Relaxed structures: amorphous Al50Si50 oxynitride with 40% N

A learned potential made each cell by melting and quenching, and DFT then relaxed it at 0 K.

A cell of the glass, with its volume free (Al20N24O36Si21), relaxed in r2SCAN+rVV10:
101
Lattice="10.339 0 0 0 10.339 0 0 0 10.339" pbc="T T T"
Si 6.145 5.122 0.122
O 9.681 8.332 0.12
N 4.756 8.797 0.402
Si 6.353 9.729 0.351
O 0.353 0.564 0.482
O 6.955 6.494 0.547
O 7.375 3.947 0.642
O 6.178 0.961 0.689
Si 9.261 4.465 0.662
N 2.196 9.091 0.822
O 2.185 6.064 0.976
O 3.378 0.923 1.081
O 9.878 2.981 1.135
O 4.811 5.491 1.146
Al 0.392 9.269 1.256
Si 3.996 2.464 1.401
N 9.583 5.833 1.509
Al 5.793 7.473 1.491
Al 8.585 7.489 1.504
Si 3.684 9.597 1.538
Al 6.889 2.263 1.609
N 7.13 8.822 1.558
Si 3.282 5.333 1.845
O 2.806 3.626 1.991
N 5.269 2.663 2.431
O 9.527 9.048 2.457
N 8.133 1.465 2.68
Al 8.011 9.954 2.726
N 4.341 9.678 3.084
O 5.507 7.249 3.211
Al 9.701 5.652 3.344
O 3.278 5.864 3.33
O 8.309 6.949 3.336
O 2.567 1.426 3.497
Al 2.064 3.16 3.675
O 8.975 4.011 3.69
O 0.362 1.989 3.923
Si 9.017 2.392 3.85
O 0.602 6.897 3.93
O 6.118 4.495 4.045
Si 5.382 8.656 3.954
O 1.258 9.626 3.953
Si 5.208 3.105 4.057
N 6.995 9.274 4.326
Al 3.918 0.541 4.362
O 1.041 4.394 4.472
Si 1.368 0.799 4.647
N 3.648 3.53 4.715
Si 8.038 7.832 4.692
Si 0.602 8.293 4.703
N 5.375 1.604 5.046
Al 3.416 5.363 4.975
O 8.387 1.778 5.231
N 9.398 8.616 5.308
Al 7.007 0.682 5.381
Si 6.277 5.325 5.447
O 4.628 8.673 5.447
N 7.545 6.46 5.714
N 2.8 0.781 5.853
N 4.83 6.063 6.009
O 0.447 0.596 6.062
Al 3.892 2.312 6.147
Si 0.868 4.768 6.058
O 1.592 8.407 6.132
O 6.215 3.986 6.382
O 10.113 5.957 6.431
N 2.33 5.489 6.453
Al 9.417 9.984 6.5
Si 4.785 7.628 6.728
O 0.381 3.529 7.007
N 7.702 10.277 6.956
Si 8.589 6.151 7.06
Al 1.753 10.079 7.063
Al 1.942 7.067 7.241
O 6.102 8.067 7.503
O 3.75 3.249 7.568
N 8.244 4.602 7.759
Al 3.934 5.304 7.811
Si 6.654 3.928 7.942
N 3.64 7.392 7.957
N 8.629 7.581 8.05
Si 7.394 8.856 7.964
O 0.026 9.568 8.035
Si 9.599 3.658 8.22
O 6.604 2.379 8.333
Al 7.713 1.08 8.511
O 2.594 10.005 8.669
N 9.273 2.083 8.885
N 5.645 4.967 8.857
N 1.17 7.306 8.889
Si 10.042 8.155 8.868
Al 2.978 3.226 9.112
O 2.645 4.917 9.073
N 7.276 9.803 9.32
N 10.191 4.567 9.544
Al 3.008 8.346 9.48
O 1.635 2.174 9.653
Al 1.266 5.724 9.867
Al 2.081 0.461 10.187
Si 10.334 2.053 10.198
O 4.226 2.966 10.262

A cell of the glass, with its volume free (Al21N23O35Si19), relaxed in r2SCAN+rVV10:
98
Lattice="10.3837 0 0 0 10.3837 0 0 0 10.3837" pbc="T T T"
N 4.219 3.4 0.184
O 0.197 9.363 0.17
N 5.939 1.332 0.598
O 8.692 1.901 0.599
N 5.384 5.766 0.849
N 8.192 6.211 0.972
O 3.324 1.071 1.244
Si 4.682 2.149 1.28
N 6.414 8.378 1.401
O 0.483 1.26 1.452
Si 6.676 6.659 1.533
Al 3.809 9.595 1.464
Al 6.641 10.3 1.531
O 0.633 7.422 1.712
Si 0.459 9.019 1.722
Al 9.636 6.434 1.999
Si 1.936 1.032 2.167
Al 9.162 1.078 2.21
O 3.879 7.697 2.318
N 2.012 9.631 2.347
O 0.285 4.959 2.407
Al 4.41 5.867 2.425
N 9.505 9.617 2.565
O 5.114 10.107 2.72
O 7.469 0.898 2.76
N 4.899 2.517 2.983
N 3.104 4.692 3.103
O 8.248 4.487 3.205
N 6.077 6.444 3.229
Al 5.521 8.327 3.335
Si 9.711 3.943 3.397
N 2.14 2.025 3.482
O 9.733 2.301 3.48
Al 2.614 8.175 3.471
Si 1.585 5.254 3.63
O 8.918 7.137 3.567
Al 6.033 1.247 3.768
Si 3.489 3.112 3.761
Si 8.695 8.804 3.809
Al 7.599 5.901 4.082
N 1.688 6.818 4.186
N 7.027 8.921 4.215
O 4.035 8.607 4.599
Al 0.802 2.278 4.684
N 0.486 4.224 4.676
O 9.114 9.63 5.222
O 3.476 3.204 5.381
N 6.774 1.07 5.509
O 8.236 5.322 5.61
Si 7.439 9.844 5.576
O 3.699 0.534 5.979
Al 1.647 7.103 5.958
O 1.929 8.933 5.954
Si 3.608 9.342 6.001
Al 9.919 5.03 6.161
N 1.074 1.492 6.371
O 8.971 2.343 6.409
O 10.372 6.752 6.411
Al 2.991 2.015 6.55
O 6.064 6.601 6.526
Si 7.352 2.158 6.716
O 6.638 3.571 6.917
O 2.764 6.183 6.918
Al 7.113 5.268 7.022
N 7.204 9.099 7.083
Al 0.921 10.072 7.067
N 4.385 8.672 7.342
Si 10.337 2.458 7.366
Si 5.969 7.962 7.378
N 0.301 4.082 7.484
Al 9.342 7.321 7.756
N 9.797 9.179 7.999
O 3.218 2.501 8.174
N 8.355 5.88 8.243
O 7.451 1.402 8.262
Si 3.349 5.901 8.373
Al 8.131 10.038 8.395
N 1.977 9.438 8.536
O 4.78 5.125 8.593
O 10.141 1.621 8.734
Si 3.505 8.768 8.845
Al 0.502 5.095 8.97
O 6.148 7.582 8.978
O 0.37 6.996 9.059
O 2.323 4.853 9.184
Si 0.606 8.684 9.173
O 3.227 7.205 9.297
Si 2.871 3.243 9.534
O 6.875 3.912 9.846
Al 8.285 5.133 9.903
O 7.338 9.725 9.936
Al 7.203 2.09 9.989
O 9.83 4.229 10.128
Si 5.329 4.589 10.071
Si 6.026 8.688 10.139
N 4.443 9.325 10.146
Al 10.324 2.38 10.341
O 1.625 2.771 10.348

A cell of the glass, with its volume free (Al20N24O36Si21), relaxed in r2SCAN+rVV10:
101
Lattice="10.2925 0 0 0 10.2925 0 0 0 10.2925" pbc="T T T"
O 1.608 6.119 0.061
O 7.057 7.187 0.052
Si 1.916 4.456 0.253
O 0.057 8.286 0.279
O 2.89 0.771 0.445
N 6.016 4.746 0.434
Si 0.061 6.695 0.475
Si 4.737 3.703 0.59
Al 3.408 6.718 0.626
Al 1.712 9.61 0.634
Si 9.779 2.84 0.993
O 8.38 3.717 1.032
N 3.4 4.674 1.035
N 0.628 4.067 1.229
Si 6.338 6.308 1.181
O 2.827 8.296 1.219
O 7.312 1.021 1.549
O 4.898 7.054 1.679
O 4.692 2.619 1.863
Al 2.98 1.05 2.186
N 10.169 6.582 2.172
O 9.767 1.852 2.262
O 1.536 10.245 2.333
Si 0.476 5.08 2.631
N 7.19 5.931 2.617
Al 4.084 8.472 2.601
Al 7.952 4.296 2.707
O 9.148 9.089 2.652
Al 8.652 0.468 2.802
Al 5.956 1.497 2.796
O 2.16 2.481 2.885
Al 3.307 3.828 2.887
N 4.418 0.021 2.959
O 2.002 5.204 3.134
O 7.156 2.974 3.425
Si 9.773 7.812 3.425
O 9.674 4.176 3.47
Al 0.361 2.555 3.911
O 3.347 7.68 4.017
Si 7.264 6.693 4.135
O 6.382 8.098 4.075
Al 1.133 10.136 4.056
N 7.292 0.516 4.166
O 0.84 8.4 4.238
N 4.16 4.526 4.368
Al 3.09 5.964 4.367
N 9.975 0.855 4.483
N 5.079 1.977 4.526
N 8.858 7.034 4.612
Si 4.239 0.488 4.663
N 2.557 0.685 5.007
Al 6.911 2.285 5.037
Si 6.696 9.398 5.045
O 6.655 5.726 5.305
N 1.155 3.323 5.4
Si 8.675 0.496 5.516
Si 4.668 3.349 5.474
O 1.768 6.231 5.494
Al 2.155 7.964 5.609
N 5.171 9.819 5.742
Si 2.162 2.099 5.973
N 8.116 9.268 6.02
N 8.189 1.864 6.386
N 6.208 3.522 6.388
Al 1.083 4.904 6.445
Al 8.812 7.565 6.496
N 3.563 2.785 6.658
O 1.285 9.082 6.688
N 3.666 7.731 6.759
Si 6.593 5.302 6.907
O 9.897 6.036 6.923
Si 4.581 9.128 7.23
O 1.342 1.412 7.335
O 7.345 6.774 7.413
Si 7.346 2.708 7.563
O 5.02 5.318 7.609
O 2.594 5.26 7.688
Si 3.775 6.462 7.808
Si 1.817 10.089 7.832
O 0.126 3.965 7.886
Al 3.617 3.794 8.127
N 7.789 4.406 8.077
O 5.843 8.806 8.138
N 3.495 10.211 8.07
Si 9.332 5.169 8.179
O 9.199 8.135 8.217
Al 0.694 2.464 8.606
Al 7.273 8.148 8.861
N 7.159 2.164 9.176
N 0.882 10.049 9.241
O 2.078 3.39 9.318
O 3.964 6.843 9.332
Si 9.661 9.242 9.323
Al 4.132 0.891 9.502
O 4.459 2.846 9.467
O 9.478 5.817 9.685
N 8.128 9.784 9.676
O 9.912 2.138 9.882
Al 7.334 3.858 9.872
O 5.542 0.297 10.231
Si 7.094 0.708 10.161

A cell of the glass, with its volume free (Al20N24O36Si21), relaxed in r2SCAN+rVV10:
101
Lattice="10.4536 0 0 0 10.4536 0 0 0 10.4536" pbc="T T T"
O 3.402 1.552 0.181
Al 9.589 1.76 0.185
O 8.119 0.784 0.265
O 0.747 0.947 0.374
Al 6.168 3.985 0.387
Si 4.175 9.362 0.542
Si 2.01 1.921 0.797
O 1.754 3.498 0.848
O 4.746 7.877 0.787
O 2.867 5.942 0.95
Si 4.453 6.329 0.953
Al 1.008 9.39 0.961
O 5.428 10.374 0.95
N 0.168 5.42 1.141
Si 9.268 6.587 1.215
Al 4.835 1.757 1.262
O 7.627 3.64 1.338
N 2.777 9.581 1.546
Al 7.119 10.431 1.466
O 4.957 3.508 1.748
Si 1.776 4.925 1.659
O 10.137 8.003 1.651
O 9.485 2.13 2.027
N 7.876 6.591 2.058
O 1.896 1.504 2.419
O 7.972 9.335 2.435
Si 7.949 2.619 2.536
O 4.979 6.086 2.526
O 0.035 10.089 2.584
N 6.846 1.35 2.708
Si 2.927 0.16 2.922
Si 9.396 8.865 2.92
N 4.229 1.217 3.001
Al 0.249 1.326 3.045
Si 6.611 6.392 3.052
Al 4.6 4.325 3.27
N 2.527 4.611 3.264
O 6.515 4.783 3.644
Si 5.623 0.651 3.738
O 5.388 9.502 3.803
O 0.936 6.485 3.977
O 8.362 3.184 4.109
O 2.271 10.035 4.268
O 8.896 5.555 4.443
O 6.398 7.191 4.43
N 9.461 8.249 4.507
N 0.602 2.079 4.614
Si 2.327 5.84 4.555
Al 2.19 3.159 4.713
Si 7.677 4.568 4.751
Si 9.995 6.681 4.781
Al 4.999 8.166 4.819
N 4.373 3.69 4.98
N 3.511 6.949 5.072
N 5.758 1.14 5.391
Al 9.564 2.513 5.484
Al 1.612 0.459 5.658
O 8.441 1.26 5.742
N 2.858 1.818 5.839
Si 4.505 2.198 5.78
N 2.035 4.735 5.977
Al 9.252 9.098 6.132
O 7.172 4.469 6.233
O 10.365 6.271 6.306
O 0.069 10.267 6.27
Si 7.083 0.752 6.373
O 7.465 9.541 6.422
Al 3.837 4.359 6.651
Si 3.867 7.023 6.776
N 4.82 8.504 6.782
N 10.031 3.546 6.949
Si 0.601 4.946 6.994
N 4.685 5.724 7.415
N 2.164 0.02 7.571
N 4.489 2.685 7.563
Al 6.469 5.324 7.616
Al 6.472 8.544 7.642
Al 2.808 1.727 7.747
O 2.548 7.608 7.687
O 7.35 6.892 7.757
N 9.817 8.338 7.816
Al 3.398 9.238 7.889
N 6.789 1.195 7.976
Al 0.407 10.05 8.142
Si 10.381 2.591 8.311
O 1.541 2.622 8.522
Al 0.917 7.422 8.511
Si 5.917 2.517 8.571
N 0.815 5.535 8.607
N 9.716 1.056 8.697
O 6.682 3.989 8.789
Si 8.517 7.662 8.798
Al 7.99 0.275 9.031
N 7.485 8.975 9.15
O 4.077 9.482 9.411
O 9.825 3.446 9.734
O 0.979 8.818 9.718
Si 10.252 5.13 9.905
N 9.077 6.46 9.929
O 5.739 2.329 10.192
O 5.407 5.499 10.446

A cell of the glass, with its volume free (Al21N23O35Si19), relaxed in r2SCAN+rVV10:
98
Lattice="10.5324 0 0 0 10.5324 0 0 0 10.5324" pbc="T T T"
Al 1.84 4.075 0.116
Si 7.341 0.443 0.211
O 7.991 1.93 0.236
O 3.552 4.622 0.189
O 8.167 6.778 0.322
Al 0.924 6.998 0.302
Al 4.325 7.021 0.337
O 4.93 8.774 0.513
N 8.938 4.164 0.636
O 2.029 2.362 0.793
O 2.64 7.486 0.779
O 3.059 10.515 1.099
Si 8.885 5.721 1.291
Si 8.679 2.767 1.546
O 6.834 0.013 1.634
O 5.29 6.301 1.609
O 10.314 6.576 1.806
Al 3.003 8.887 1.919
O 1.184 4.215 1.984
O 9.919 1.937 2.11
Al 5.878 9.218 2.123
O 4.421 2.364 2.217
Al 1.033 2.391 2.334
O 7.858 5.6 2.583
Al 3.679 0.82 2.737
O 7.591 2.889 2.738
Si 6.42 6.381 2.727
O 6.994 7.94 2.684
O 4.398 9.682 2.935
O 1.827 0.871 3.104
N 1.793 8.508 3.141
Al 0.472 7.336 3.357
Si 4.326 3.284 3.553
Al 1.637 4.599 3.636
O 3.354 4.538 3.657
O 9.915 8.671 3.892
Al 0.929 9.89 3.897
Al 8.278 8.095 4.139
O 1.234 2.943 4.225
O 5.805 6.151 4.211
Si 7.274 2.904 4.321
N 3.745 1.724 4.542
N 5.654 3.497 4.598
N 0.649 5.899 4.625
O 7.328 9.41 4.558
N 6.713 1.373 4.936
Si 2.06 1.702 5.004
N 8.219 6.611 5.245
N 8.558 3.551 5.332
Si 5.213 1.978 5.438
Al 9.407 5.214 5.389
N 1.176 0.317 5.462
Si 7.536 0.051 5.579
Si 6.58 6.37 5.64
N 9.009 0.786 5.877
Si 1.299 6.136 6.294
O 5.77 7.653 6.323
O 2.838 6.542 6.543
Si 8.822 2.38 6.609
O 2.327 2.472 6.572
Si 10.496 0.48 6.657
O 6.382 5.294 6.903
N 0.575 4.666 6.975
N 5.097 1.968 7.122
N 6.895 10.144 7.075
N 10.352 2.098 7.369
N 0.229 6.995 7.362
Si 1.091 3.141 7.488
Si 6.308 8.666 7.521
Al 5.989 3.665 7.619
N 7.647 2.602 7.911
Al 3.65 7.458 7.866
N 0.007 9.86 7.863
Al 6.507 1.104 7.963
Al 3.469 2.258 8.077
O 4.186 3.934 8.186
Si 0.701 8.362 8.248
O 4.781 8.948 8.205
Si 10.486 5.577 8.41
O 8.922 5.09 8.531
N 7.311 7.763 8.509
O 2.296 8.346 8.521
Al 6.568 6.132 8.64
O 1.888 3.112 8.902
N 4.659 6.455 9.124
N 3.361 0.849 9.246
N 6.314 4.439 9.43
Al 8.071 3.787 9.499
Si 4.601 4.769 9.525
O 6.119 0.464 9.631
Al 10.185 10.078 9.641
Al 4.52 10.008 9.655
N 0.873 5.481 9.831
Al 8.543 8.05 9.765
N 10.438 8.211 9.827
O 8.472 9.92 10.166
O 0.749 0.46 10.486
Si 2.27 0.952 10.515
